Relaxed structures from a DFT study of these cases:
- a 2-atom Mn cluster on α-cristobalite SiO2(101) with 4.9 single silanols per nm²
- a single Mn adatom on α-cristobalite SiO2(101) with 4.9 single silanols per nm²
- a 3-atom Mn cluster on α-cristobalite SiO2(101) with 4.9 single silanols per nm²
- a 4-atom Mn cluster on α-cristobalite SiO2(101) with 4.9 single silanols per nm²
- a 5-atom Mn cluster on α-cristobalite SiO2(101) with 4.9 single silanols per nm²
- a 6-atom Mn cluster on α-cristobalite SiO2(101) with 4.9 single silanols per nm²

They can include metastable forms and reference structures, such as a clean host or a free molecule. Learned potentials proposed many of the starting structures, and made any amorphous part.

A slab (H16Mn2O64Si32, net moment 10 μB), relaxed in rev-vdW-DF2 with the first 40 atoms held:
114
Lattice="12.8567 0 0 -2.0524 12.6918 0 0 0 26.8" pbc="T T F"
H 7.08 2.814 2
H 3.353 5.987 2
H -0.375 9.16 2
H 8.755 12.333 2
H 1.73 0.184 2.474
H 10.859 3.357 2.474
H 7.132 6.53 2.474
H 3.405 9.703 2.474
O 5.86 1.102 3.332
O 2.133 4.275 3.332
O 11.262 7.448 3.332
O 7.535 10.621 3.332
Si 6.589 2.542 3.355
Si 2.862 5.715 3.355
Si -0.866 8.888 3.355
Si 8.264 12.061 3.355
Si 2.254 0.294 3.843
O 9.267 0.518 3.774
Si 11.383 3.467 3.843
O 5.539 3.691 3.774
Si 7.656 6.64 3.843
O 1.812 6.864 3.774
Si 3.929 9.813 3.843
O 10.941 10.037 3.774
O 0 2.816 3.898
O 9.129 5.989 3.898
O 5.402 9.162 3.898
O 1.675 12.335 3.898
Si 5.232 0.017 4.345
O 2.383 1.84 4.29
Si 1.505 3.19 4.345
O 11.512 5.013 4.29
Si 10.634 6.363 4.345
O 7.785 8.186 4.29
Si 6.907 9.536 4.345
O 4.058 11.359 4.29
O 7.806 2.578 4.414
O 4.078 5.75 4.414
O 0.351 8.923 4.414
O 9.48 12.096 4.414
Si 9.099 1.713 4.868
O 10.416 2.667 4.893
Si 5.382 4.889 4.87
O 6.689 5.85 4.891
Si 1.653 8.063 4.875
O 2.962 9.022 4.89
Si 10.78 11.234 4.876
O -0.767 12.196 4.89
O 5.274 0.674 5.828
O 10.666 7.009 5.835
O 6.939 10.189 5.831
O 1.501 3.801 5.858
O 8.82 1.119 6.353
O 5.196 4.307 6.379
O 1.467 7.499 6.391
O 10.588 10.657 6.386
O 5.521 8.474 7.248
O 1.779 11.655 7.228
Si 4.611 0.391 7.273
Si 0.878 3.577 7.34
O 9.286 5.28 7.271
Si 10.017 6.735 7.294
Si 6.279 9.916 7.282
O 0.108 2.149 7.407
O 3.561 1.586 7.62
O 8.952 7.916 7.637
O 5.221 11.099 7.632
O -0.128 4.796 7.705
O 10.856 0.576 7.939
Si 9.393 1.27 7.87
Si 5.736 4.503 7.908
Si 1.982 7.699 7.93
Si 11.085 10.844 7.932
O 7.205 3.86 8.125
O -0.285 10.223 8.145
O 3.455 7.054 8.151
O 9.588 2.83 8.277
O 5.86 6.068 8.316
O 2.127 9.269 8.335
O 5.764 0.437 8.418
Si 12.329 1.048 8.44
O 2.089 3.621 8.441
Si 8.763 4.223 8.408
O 11.181 6.806 8.428
Si 5.006 7.447 8.413
O 7.444 9.958 8.418
Si 1.257 10.64 8.403
O -1.647 12.405 8.36
Si 3.408 2.732 8.757
Si -0.356 5.949 8.844
Si 8.747 9.056 8.788
Si 5.016 12.227 8.792
O 8.369 0.505 8.884
O 4.694 3.707 8.88
O 0.94 6.929 8.912
O 10.051 10.022 8.886
O 12.166 1.619 9.95
O 8.968 4.884 9.893
O 5.219 8.148 9.881
O 1.459 11.397 9.852
O 3.155 1.99 10.227
H 6.133 8.101 10.228
O 8.351 8.353 10.218
H 2.361 11.326 10.226
O 4.62 11.513 10.216
H 3.262 1.015 10.253
H 9.868 4.811 10.267
O -0.739 5.312 10.299
H 0.032 2.091 10.425
H 8.798 7.52 10.449
H 5.003 10.635 10.396
H -0.075 4.764 10.778
Mn 1.965 2.947 11.869
Mn 3.403 2.402 13.916

A slab (H16Mn3O64Si32, net moment 15 μB), relaxed in r2SCAN+rVV10 with the first 40 atoms held:
115
Lattice="12.8567 0 0 -2.0524 12.6918 0 0 0 26.8" pbc="T T F"
H 7.08 2.814 2
H 3.353 5.987 2
H -0.375 9.16 2
H 8.755 12.333 2
H 1.73 0.184 2.474
H 10.859 3.357 2.474
H 7.132 6.53 2.474
H 3.405 9.703 2.474
O 5.86 1.102 3.332
O 2.133 4.275 3.332
O 11.262 7.448 3.332
O 7.535 10.621 3.332
Si 6.589 2.542 3.355
Si 2.862 5.715 3.355
Si -0.866 8.888 3.355
Si 8.264 12.061 3.355
Si 2.254 0.294 3.843
O 9.267 0.518 3.774
Si 11.383 3.467 3.843
O 5.539 3.691 3.774
Si 7.656 6.64 3.843
O 1.812 6.864 3.774
Si 3.929 9.813 3.843
O 10.941 10.037 3.774
O 0 2.816 3.898
O 9.129 5.989 3.898
O 5.402 9.162 3.898
O 1.675 12.335 3.898
Si 5.232 0.017 4.345
O 2.383 1.84 4.29
Si 1.505 3.19 4.345
O 11.512 5.013 4.29
Si 10.634 6.363 4.345
O 7.785 8.186 4.29
Si 6.907 9.536 4.345
O 4.058 11.359 4.29
O 7.806 2.578 4.414
O 4.078 5.75 4.414
O 0.351 8.923 4.414
O 9.48 12.096 4.414
Si 1.65 8.066 4.845
Si 9.105 1.718 4.854
O 10.407 2.675 4.865
Si 5.379 4.894 4.852
O 6.681 5.849 4.863
O 2.953 9.019 4.866
Si 10.778 11.236 4.853
O -0.775 12.191 4.864
O 5.222 0.649 5.834
O 1.511 3.834 5.822
O 10.671 7.002 5.823
O 6.952 10.185 5.819
O 1.45 7.473 6.336
O 10.581 10.641 6.341
O 8.911 1.149 6.353
O 5.202 4.336 6.358
Si 4.622 0.423 7.317
O 0.133 2.149 7.287
Si 0.891 3.575 7.286
O 9.228 5.35 7.265
Si 10.015 6.764 7.27
O 5.538 8.522 7.252
Si 6.309 9.946 7.273
O 1.803 11.69 7.34
O -0.151 4.768 7.639
O 9.009 7.972 7.611
O 5.288 11.144 7.609
O 3.607 1.62 7.703
Si 1.997 7.68 7.843
Si 9.431 1.336 7.878
Si 5.711 4.547 7.882
Si -1.746 10.829 7.862
O 3.464 7.038 8.024
O -0.277 10.186 8.034
O 10.906 0.714 8.055
O 7.177 3.91 8.097
O 2.116 9.235 8.234
O -1.619 12.394 8.229
O 9.553 2.903 8.263
O 5.85 6.11 8.277
O 5.826 0.456 8.393
Si 12.445 1.07 8.376
O 2.082 3.647 8.369
Si 8.724 4.277 8.376
O 11.196 6.772 8.383
Si 4.988 7.477 8.357
O 7.478 9.961 8.391
Si 1.242 10.593 8.395
Si -0.327 5.942 8.728
O 8.404 0.555 8.849
Si 3.388 2.788 8.802
O 0.967 6.896 8.829
Si 8.79 9.091 8.767
O 10.083 10.055 8.843
Si 5.071 12.26 8.769
O 4.661 3.792 8.85
O 5.175 8.227 9.794
O 12.582 1.68 9.872
O 9.052 4.865 9.862
O 1.302 11.139 9.914
H 8.749 5.754 10.083
O 3.118 2.098 10.245
O -0.508 5.295 10.242
O 8.544 8.334 10.186
O 4.753 11.534 10.184
H 0.598 1.638 10.277
H 5.013 10.609 10.273
H 2.134 11.486 10.254
H 11.484 4.886 10.402
H 4.665 7.805 10.54
H 7.639 8.383 10.513
H 3.007 2.735 10.973
Mn 3.682 5.516 11.504
Mn 2.219 7.801 11.809
Mn 0.995 5.175 11.872

A slab (H16Mn3O64Si32, net moment 15 μB), relaxed in r2SCAN+rVV10 with the first 40 atoms held:
115
Lattice="12.8567 0 0 -2.0524 12.6918 0 0 0 26.8" pbc="T T F"
H 7.08 2.814 2
H 3.353 5.987 2
H -0.375 9.16 2
H 8.755 12.333 2
H 1.73 0.184 2.474
H 10.859 3.357 2.474
H 7.132 6.53 2.474
H 3.405 9.703 2.474
O 5.86 1.102 3.332
O 2.133 4.275 3.332
O 11.262 7.448 3.332
O 7.535 10.621 3.332
Si 6.589 2.542 3.355
Si 2.862 5.715 3.355
Si -0.866 8.888 3.355
Si 8.264 12.061 3.355
Si 2.254 0.294 3.843
O 9.267 0.518 3.774
Si 11.383 3.467 3.843
O 5.539 3.691 3.774
Si 7.656 6.64 3.843
O 1.812 6.864 3.774
Si 3.929 9.813 3.843
O 10.941 10.037 3.774
O 0 2.816 3.898
O 9.129 5.989 3.898
O 5.402 9.162 3.898
O 1.675 12.335 3.898
Si 5.232 0.017 4.345
O 2.383 1.84 4.29
Si 1.505 3.19 4.345
O 11.512 5.013 4.29
Si 10.634 6.363 4.345
O 7.785 8.186 4.29
Si 6.907 9.536 4.345
O 4.058 11.359 4.29
O 7.806 2.578 4.414
O 4.078 5.75 4.414
O 0.351 8.923 4.414
O 9.48 12.096 4.414
Si 1.652 8.067 4.847
Si 9.105 1.719 4.851
O 10.407 2.677 4.865
Si 5.374 4.89 4.851
O 6.68 5.842 4.866
O 2.954 9.021 4.867
Si 10.778 11.24 4.851
O -0.772 12.191 4.865
O 5.277 0.648 5.827
O 1.55 3.844 5.819
O 10.653 6.979 5.839
O 6.918 10.168 5.831
O 8.926 1.14 6.347
O 5.145 4.3 6.336
O 1.458 7.491 6.345
O 10.568 10.678 6.35
O 0.158 2.117 7.203
Si 4.654 0.387 7.288
Si 0.916 3.544 7.265
O 9.214 5.348 7.314
Si 10.025 6.746 7.307
O 5.561 8.48 7.307
Si 6.306 9.919 7.304
O 1.822 11.66 7.273
O 3.617 1.579 7.624
O -0.134 4.718 7.64
O 9.05 7.97 7.676
O 5.275 11.106 7.674
Si 9.442 1.34 7.869
Si 5.679 4.471 7.854
Si 1.995 7.683 7.859
Si -1.739 10.862 7.862
O 7.144 3.805 7.997
O -0.275 10.201 8.005
O 10.924 0.733 8.068
O 3.458 7.045 8.054
O 5.833 6.028 8.25
Si 12.463 1.1 8.346
O 9.55 2.905 8.264
O 2.095 9.233 8.289
O -1.601 12.418 8.28
O 5.819 0.413 8.404
O 2.073 3.572 8.39
Si 8.656 4.247 8.357
O 11.223 6.725 8.4
Si 4.998 7.406 8.386
O 7.498 9.955 8.394
Si 1.249 10.612 8.364
Si -0.302 5.888 8.735
O 8.422 0.562 8.841
Si 3.387 2.703 8.766
O 4.659 3.699 8.847
O 0.959 6.886 8.823
Si 8.812 9.115 8.801
Si 5.095 12.261 8.806
O 10.105 10.091 8.86
O -0.218 1.836 9.796
O 8.799 4.934 9.823
O 1.425 11.33 9.814
O 5.09 8.008 9.888
H 0.666 1.785 10.185
O 3.033 1.991 10.185
H -0.571 4.23 10.244
O -0.442 5.191 10.228
H 3.415 1.121 10.348
H 5.964 8.179 10.258
O 8.476 8.481 10.254
O 4.964 11.651 10.295
H 4.217 11.073 10.479
H 8.508 4.441 10.593
H 1.14 10.755 10.568
H 9.163 7.97 10.704
Mn -0.9 9.1 11.434
Mn 1.693 8.298 11.779
Mn -0.482 6.455 12.06

A slab (H16Mn3O64Si32, net moment 15 μB), relaxed in r2SCAN+rVV10 with the first 40 atoms held:
115
Lattice="12.8567 0 0 -2.0524 12.6918 0 0 0 26.8" pbc="T T F"
H 7.08 2.814 2
H 3.353 5.987 2
H -0.375 9.16 2
H 8.755 12.333 2
H 1.73 0.184 2.474
H 10.859 3.357 2.474
H 7.132 6.53 2.474
H 3.405 9.703 2.474
O 5.86 1.102 3.332
O 2.133 4.275 3.332
O 11.262 7.448 3.332
O 7.535 10.621 3.332
Si 6.589 2.542 3.355
Si 2.862 5.715 3.355
Si -0.866 8.888 3.355
Si 8.264 12.061 3.355
Si 2.254 0.294 3.843
O 9.267 0.518 3.774
Si 11.383 3.467 3.843
O 5.539 3.691 3.774
Si 7.656 6.64 3.843
O 1.812 6.864 3.774
Si 3.929 9.813 3.843
O 10.941 10.037 3.774
O 0 2.816 3.898
O 9.129 5.989 3.898
O 5.402 9.162 3.898
O 1.675 12.335 3.898
Si 5.232 0.017 4.345
O 2.383 1.84 4.29
Si 1.505 3.19 4.345
O 11.512 5.013 4.29
Si 10.634 6.363 4.345
O 7.785 8.186 4.29
Si 6.907 9.536 4.345
O 4.058 11.359 4.29
O 7.806 2.578 4.414
O 4.078 5.75 4.414
O 0.351 8.923 4.414
O 9.48 12.096 4.414
Si 9.106 1.719 4.847
Si 1.652 8.067 4.848
O 10.408 2.675 4.864
Si 5.379 4.89 4.853
O 6.678 5.851 4.864
O 2.955 9.021 4.865
Si 10.776 11.236 4.852
O -0.775 12.189 4.864
O 5.271 0.646 5.83
O 1.506 3.821 5.833
O 10.661 7.016 5.817
O 6.912 10.191 5.819
O 8.911 1.133 6.337
O 1.483 7.486 6.347
O 10.556 10.648 6.339
O 5.203 4.311 6.353
O 9.219 5.351 7.233
Si 4.62 0.428 7.286
O 0.138 2.168 7.339
Si 0.893 3.597 7.311
Si 10.007 6.764 7.265
O 5.505 8.539 7.275
Si 6.279 9.967 7.28
O 1.732 11.735 7.274
O 3.63 1.661 7.606
O 8.984 7.965 7.611
O 5.254 11.156 7.643
O -0.127 4.803 7.66
Si 9.441 1.356 7.85
Si 5.708 4.516 7.88
Si 1.962 7.73 7.871
Si 11.087 10.837 7.859
O 10.897 0.7 8.048
O -0.299 10.193 8.009
O 7.182 3.91 8.11
O 3.43 7.102 8.139
O 9.584 2.924 8.2
O 5.822 6.093 8.229
O 2.101 9.296 8.226
O -1.632 12.398 8.235
Si 4.982 7.454 8.348
O 5.784 0.428 8.41
Si 12.429 1.074 8.4
O 2.093 3.65 8.396
Si 8.732 4.284 8.357
O 11.174 6.776 8.379
O 7.465 9.984 8.373
Si 1.215 10.647 8.356
Si 8.763 9.099 8.746
O 8.381 0.627 8.828
Si 3.393 2.764 8.769
Si -0.352 5.946 8.787
O 0.911 6.972 8.839
O 10.059 10.058 8.842
Si 5.076 12.298 8.78
O 4.669 3.761 8.858
O 8.949 4.928 9.836
O 1.39 11.337 9.816
O 12.502 1.64 9.911
O 5.189 8.095 9.862
H 6.114 8.257 10.123
O 3.073 2.036 10.184
H 9.829 4.824 10.22
O -0.605 5.266 10.232
O 8.344 8.403 10.162
O 4.934 11.543 10.21
H 3.366 1.124 10.296
H 0.502 1.897 10.269
H 8.8 7.597 10.424
H 1.578 10.715 10.548
H -0.116 5.658 10.989
H 5.197 12.019 10.999
Mn 3.689 8.569 11.443
Mn 0.941 8.171 11.595
Mn 2.512 5.967 11.931

A slab (H16Mn3O64Si32, net moment 15 μB), relaxed in r2SCAN+rVV10 with the first 40 atoms held:
115
Lattice="12.8567 0 0 -2.0524 12.6918 0 0 0 26.8" pbc="T T F"
H 7.08 2.814 2
H 3.353 5.987 2
H -0.375 9.16 2
H 8.755 12.333 2
H 1.73 0.184 2.474
H 10.859 3.357 2.474
H 7.132 6.53 2.474
H 3.405 9.703 2.474
O 5.86 1.102 3.332
O 2.133 4.275 3.332
O 11.262 7.448 3.332
O 7.535 10.621 3.332
Si 6.589 2.542 3.355
Si 2.862 5.715 3.355
Si -0.866 8.888 3.355
Si 8.264 12.061 3.355
Si 2.254 0.294 3.843
O 9.267 0.518 3.774
Si 11.383 3.467 3.843
O 5.539 3.691 3.774
Si 7.656 6.64 3.843
O 1.812 6.864 3.774
Si 3.929 9.813 3.843
O 10.941 10.037 3.774
O 0 2.816 3.898
O 9.129 5.989 3.898
O 5.402 9.162 3.898
O 1.675 12.335 3.898
Si 5.232 0.017 4.345
O 2.383 1.84 4.29
Si 1.505 3.19 4.345
O 11.512 5.013 4.29
Si 10.634 6.363 4.345
O 7.785 8.186 4.29
Si 6.907 9.536 4.345
O 4.058 11.359 4.29
O 7.806 2.578 4.414
O 4.078 5.75 4.414
O 0.351 8.923 4.414
O 9.48 12.096 4.414
Si 9.107 1.72 4.847
O 10.407 2.677 4.865
Si 5.378 4.891 4.856
O 6.679 5.848 4.864
Si 1.65 8.066 4.855
O 2.955 9.019 4.864
Si 10.776 11.236 4.851
O -0.775 12.189 4.864
O 5.273 0.643 5.831
O 1.523 3.829 5.828
O 10.653 7.009 5.822
O 6.916 10.181 5.823
O 8.929 1.135 6.342
O 10.54 10.654 6.337
O 5.192 4.324 6.359
O 1.466 7.503 6.359
O 9.183 5.362 7.238
O 1.723 11.694 7.229
Si 4.591 0.396 7.27
O 0.097 2.165 7.265
Si 0.875 3.586 7.283
Si 9.981 6.771 7.265
O 5.49 8.516 7.263
Si 6.265 9.94 7.272
O 3.598 1.627 7.591
O -0.14 4.795 7.629
O 8.97 7.983 7.604
O 5.234 11.138 7.614
Si 9.432 1.372 7.863
Si 5.671 4.516 7.897
Si 1.929 7.724 7.897
Si 11.068 10.844 7.856
O -0.325 10.194 8.008
O 10.89 0.74 8.121
O 7.147 3.913 8.133
O 3.404 7.106 8.143
O 9.546 2.94 8.216
O -1.643 12.409 8.227
O 5.778 6.086 8.282
O 2.059 9.288 8.279
O 5.752 0.393 8.408
Si 12.442 1.097 8.38
O 2.045 3.604 8.401
Si 8.694 4.302 8.37
O 11.143 6.778 8.39
Si 4.951 7.462 8.371
O 7.435 9.98 8.383
Si 1.187 10.653 8.363
Si 5.063 12.291 8.733
O 8.363 0.615 8.818
Si 3.358 2.725 8.758
O 4.627 3.728 8.849
Si -0.386 5.933 8.759
O 0.882 6.931 8.839
Si 8.745 9.107 8.752
O 10.03 10.081 8.84
O 8.919 4.949 9.844
O 1.346 11.401 9.786
O -0.203 1.731 9.861
O 5.162 8.151 9.858
H 0.694 1.683 10.217
O 3.022 1.973 10.159
H 9.821 4.91 10.189
O -0.751 5.252 10.191
H 6.078 8.175 10.188
O 8.348 8.409 10.168
O 4.935 11.529 10.189
H 3.351 1.071 10.273
H -0.224 4.509 10.498
H 8.835 7.633 10.458
H 1.716 10.844 10.549
H 5.43 11.883 10.94
Mn 3.949 9.7 11.107
Mn 1.778 9.738 12.86
Mn 4.433 9.786 13.799

A slab (H16Mn3O64Si32, net moment 15 μB), relaxed in r2SCAN+rVV10 with the first 40 atoms held:
115
Lattice="12.8567 0 0 -2.0524 12.6918 0 0 0 26.8" pbc="T T F"
H 7.08 2.814 2
H 3.353 5.987 2
H -0.375 9.16 2
H 8.755 12.333 2
H 1.73 0.184 2.474
H 10.859 3.357 2.474
H 7.132 6.53 2.474
H 3.405 9.703 2.474
O 5.86 1.102 3.332
O 2.133 4.275 3.332
O 11.262 7.448 3.332
O 7.535 10.621 3.332
Si 6.589 2.542 3.355
Si 2.862 5.715 3.355
Si -0.866 8.888 3.355
Si 8.264 12.061 3.355
Si 2.254 0.294 3.843
O 9.267 0.518 3.774
Si 11.383 3.467 3.843
O 5.539 3.691 3.774
Si 7.656 6.64 3.843
O 1.812 6.864 3.774
Si 3.929 9.813 3.843
O 10.941 10.037 3.774
O 0 2.816 3.898
O 9.129 5.989 3.898
O 5.402 9.162 3.898
O 1.675 12.335 3.898
Si 5.232 0.017 4.345
O 2.383 1.84 4.29
Si 1.505 3.19 4.345
O 11.512 5.013 4.29
Si 10.634 6.363 4.345
O 7.785 8.186 4.29
Si 6.907 9.536 4.345
O 4.058 11.359 4.29
O 7.806 2.578 4.414
O 4.078 5.75 4.414
O 0.351 8.923 4.414
O 9.48 12.096 4.414
Si 9.102 1.718 4.848
Si 10.779 11.236 4.85
O 10.41 2.669 4.867
Si 5.38 4.892 4.853
O 6.68 5.849 4.864
Si 1.651 8.065 4.857
O 2.953 9.021 4.863
O -0.777 12.197 4.865
O 5.262 0.668 5.82
O 1.494 3.813 5.837
O 10.65 7.021 5.814
O 6.932 10.183 5.822
O 8.882 1.129 6.335
O 10.592 10.648 6.342
O 5.213 4.314 6.354
O 1.472 7.502 6.361
O 5.491 8.518 7.241
O 1.745 11.701 7.221
Si 4.597 0.415 7.261
Si 0.866 3.638 7.312
O 9.265 5.337 7.262
Si 10.007 6.777 7.27
Si 6.269 9.937 7.267
O 0.07 2.226 7.376
O 3.581 1.626 7.604
O 8.962 7.965 7.606
O 5.248 11.142 7.604
O -0.117 4.859 7.665
Si 9.39 1.327 7.858
Si 5.723 4.533 7.88
Si 1.964 7.722 7.894
Si 11.081 10.853 7.872
O 10.855 0.667 8.041
O 7.195 3.926 8.123
O 3.433 7.097 8.124
O -0.299 10.254 8.107
O 9.557 2.887 8.226
O -1.664 12.425 8.237
O 5.817 6.098 8.25
O 2.099 9.294 8.252
O 5.753 0.434 8.39
Si 12.377 1.082 8.368
O 2.079 3.649 8.39
Si 8.749 4.279 8.385
O 11.182 6.854 8.37
Si 4.979 7.471 8.377
O 7.432 9.965 8.391
Si 1.241 10.655 8.361
Si 3.394 2.775 8.722
Si 8.748 9.096 8.75
O 8.349 0.564 8.833
O 4.679 3.736 8.833
Si -0.372 5.995 8.81
O 10.033 10.079 8.828
Si 5.02 12.262 8.754
O 0.916 6.974 8.867
O 5.202 8.142 9.843
O 1.439 11.362 9.817
O 12.55 1.696 9.885
O 8.982 4.91 9.861
O 3.052 2.064 10.171
H 9.895 4.915 10.186
O -0.789 5.352 10.228
H 6.095 8.069 10.206
O 8.391 8.415 10.183
H 2.315 11.267 10.215
O 4.669 11.559 10.176
H 3.309 1.139 10.295
H 5.108 10.731 10.396
H 8.924 7.675 10.488
H 12.306 1.134 10.646
H -0.123 4.858 10.804
Mn 1.182 2.698 11.312
Mn 0.522 4.531 13.247
Mn 0.338 1.716 13.713

A slab (H16Mn3O64Si32, net moment 15 μB), relaxed in r2SCAN+rVV10 with the first 40 atoms held:
115
Lattice="12.8567 0 0 -2.0524 12.6918 0 0 0 26.8" pbc="T T F"
H 7.08 2.814 2
H 3.353 5.987 2
H -0.375 9.16 2
H 8.755 12.333 2
H 1.73 0.184 2.474
H 10.859 3.357 2.474
H 7.132 6.53 2.474
H 3.405 9.703 2.474
O 5.86 1.102 3.332
O 2.133 4.275 3.332
O 11.262 7.448 3.332
O 7.535 10.621 3.332
Si 6.589 2.542 3.355
Si 2.862 5.715 3.355
Si -0.866 8.888 3.355
Si 8.264 12.061 3.355
Si 2.254 0.294 3.843
O 9.267 0.518 3.774
Si 11.383 3.467 3.843
O 5.539 3.691 3.774
Si 7.656 6.64 3.843
O 1.812 6.864 3.774
Si 3.929 9.813 3.843
O 10.941 10.037 3.774
O 0 2.816 3.898
O 9.129 5.989 3.898
O 5.402 9.162 3.898
O 1.675 12.335 3.898
Si 5.232 0.017 4.345
O 2.383 1.84 4.29
Si 1.505 3.19 4.345
O 11.512 5.013 4.29
Si 10.634 6.363 4.345
O 7.785 8.186 4.29
Si 6.907 9.536 4.345
O 4.058 11.359 4.29
O 7.806 2.578 4.414
O 4.078 5.75 4.414
O 0.351 8.923 4.414
O 9.48 12.096 4.414
Si 5.376 4.892 4.846
Si 1.649 8.066 4.849
Si 9.101 1.718 4.852
O 10.408 2.67 4.865
O 6.68 5.845 4.867
O 2.954 9.018 4.865
Si 10.781 11.24 4.856
O -0.773 12.195 4.862
O 5.258 0.671 5.821
O 1.55 3.822 5.824
O 10.654 6.971 5.845
O 6.948 10.163 5.828
O 8.87 1.147 6.344
O 5.162 4.308 6.339
O 1.439 7.496 6.345
O 10.608 10.688 6.363
O 1.849 11.628 7.226
Si 4.645 0.369 7.276
O 0.095 2.162 7.256
Si 0.891 3.567 7.267
O 9.252 5.305 7.312
Si 10.034 6.724 7.317
O 5.552 8.482 7.281
Si 6.328 9.902 7.29
O -0.107 4.782 7.605
O 5.294 11.094 7.628
O 3.588 1.533 7.674
O 9.036 7.938 7.681
Si 5.705 4.496 7.848
Si 9.41 1.31 7.862
Si 1.983 7.671 7.857
Si -1.739 10.884 7.891
O 10.884 0.67 7.982
O 7.16 3.833 8.022
O 3.453 7.02 8.004
O -0.259 10.271 8.085
O 9.549 2.866 8.282
O 5.825 6.046 8.27
O 2.108 9.223 8.283
O -1.633 12.445 8.307
O 5.817 0.412 8.384
Si 12.394 1.102 8.358
O 2.077 3.569 8.372
Si 8.683 4.23 8.387
O 11.206 6.699 8.437
Si 4.98 7.425 8.363
O 7.498 9.925 8.398
Si 1.286 10.612 8.366
Si 3.398 2.726 8.737
O 8.4 0.518 8.847
O 4.667 3.718 8.831
Si -0.307 5.875 8.788
O 0.972 6.877 8.845
Si 8.829 9.092 8.811
O 10.1 10.085 8.85
Si 5.069 12.224 8.766
O 12.556 1.728 9.846
O 5.163 8.119 9.824
O 1.473 11.323 9.82
O 8.704 4.84 9.887
H 12.23 2.618 10.02
O 3.186 2.091 10.25
O -0.522 5.119 10.206
H 2.371 11.322 10.179
O 4.699 11.519 10.185
H 2.985 1.146 10.295
H 9.534 5.141 10.268
O 8.665 8.47 10.292
H 5.087 10.655 10.364
H 7.823 8.05 10.491
H 4.798 7.558 10.556
H 0.283 4.985 10.77
Mn 2.624 6.07 11.329
Mn 5.043 4.963 11.716
Mn 2.523 3.431 11.921

A slab (H16Mn3O64Si32, net moment 15 μB), relaxed in r2SCAN+rVV10 with the first 40 atoms held:
115
Lattice="12.8567 0 0 -2.0524 12.6918 0 0 0 26.8" pbc="T T F"
H 7.08 2.814 2
H 3.353 5.987 2
H -0.375 9.16 2
H 8.755 12.333 2
H 1.73 0.184 2.474
H 10.859 3.357 2.474
H 7.132 6.53 2.474
H 3.405 9.703 2.474
O 5.86 1.102 3.332
O 2.133 4.275 3.332
O 11.262 7.448 3.332
O 7.535 10.621 3.332
Si 6.589 2.542 3.355
Si 2.862 5.715 3.355
Si -0.866 8.888 3.355
Si 8.264 12.061 3.355
Si 2.254 0.294 3.843
O 9.267 0.518 3.774
Si 11.383 3.467 3.843
O 5.539 3.691 3.774
Si 7.656 6.64 3.843
O 1.812 6.864 3.774
Si 3.929 9.813 3.843
O 10.941 10.037 3.774
O 0 2.816 3.898
O 9.129 5.989 3.898
O 5.402 9.162 3.898
O 1.675 12.335 3.898
Si 5.232 0.017 4.345
O 2.383 1.84 4.29
Si 1.505 3.19 4.345
O 11.512 5.013 4.29
Si 10.634 6.363 4.345
O 7.785 8.186 4.29
Si 6.907 9.536 4.345
O 4.058 11.359 4.29
O 7.806 2.578 4.414
O 4.078 5.75 4.414
O 0.351 8.923 4.414
O 9.48 12.096 4.414
Si 1.649 8.066 4.845
Si 9.105 1.718 4.855
O 10.407 2.676 4.865
Si 5.379 4.894 4.852
O 6.681 5.849 4.863
O 2.954 9.019 4.866
Si 10.778 11.236 4.853
O -0.775 12.192 4.864
O 5.221 0.65 5.835
O 1.514 3.837 5.82
O 10.672 7 5.824
O 6.954 10.183 5.819
O 1.445 7.473 6.335
O 10.582 10.641 6.341
O 8.914 1.151 6.355
O 5.198 4.336 6.357
Si 4.625 0.419 7.318
O 0.14 2.147 7.284
Si 0.894 3.575 7.282
O 9.232 5.347 7.269
Si 10.019 6.761 7.272
O 5.542 8.517 7.253
Si 6.312 9.941 7.272
O 1.807 11.685 7.34
O -0.15 4.767 7.635
O 9.011 7.968 7.614
O 5.288 11.139 7.606
O 3.609 1.613 7.711
Si 1.998 7.678 7.838
Si 9.433 1.336 7.88
Si 5.71 4.545 7.88
Si -1.744 10.828 7.862
O 3.464 7.031 8.011
O -0.276 10.183 8.036
O 10.909 0.716 8.06
O 7.175 3.905 8.092
O 2.119 9.231 8.235
O -1.616 12.393 8.231
O 9.551 2.901 8.273
O 5.849 6.107 8.281
O 5.829 0.451 8.394
Si 12.45 1.069 8.375
O 2.085 3.65 8.363
Si 8.72 4.274 8.377
O 11.199 6.77 8.386
Si 4.985 7.473 8.355
O 7.479 9.96 8.391
Si 1.245 10.589 8.395
Si -0.324 5.938 8.728
O 8.408 0.548 8.849
Si 3.387 2.788 8.803
O 0.972 6.892 8.831
Si 8.793 9.091 8.766
O 10.086 10.053 8.844
Si 5.075 12.254 8.766
O 4.661 3.792 8.851
O 5.158 8.221 9.795
O -0.258 1.684 9.869
O 9.04 4.868 9.863
O 1.31 11.134 9.915
H 8.747 5.761 10.077
O -0.499 5.286 10.24
O 8.543 8.334 10.186
O 4.756 11.522 10.18
H 0.619 1.638 10.267
O 3.107 2.115 10.251
H 5.008 10.594 10.259
H 2.144 11.473 10.255
H 11.491 4.879 10.398
H 4.638 7.794 10.532
H 7.635 8.377 10.507
H 2.96 2.775 10.959
Mn 3.664 5.496 11.46
Mn 2.165 7.736 11.753
Mn 1.018 5.053 11.854
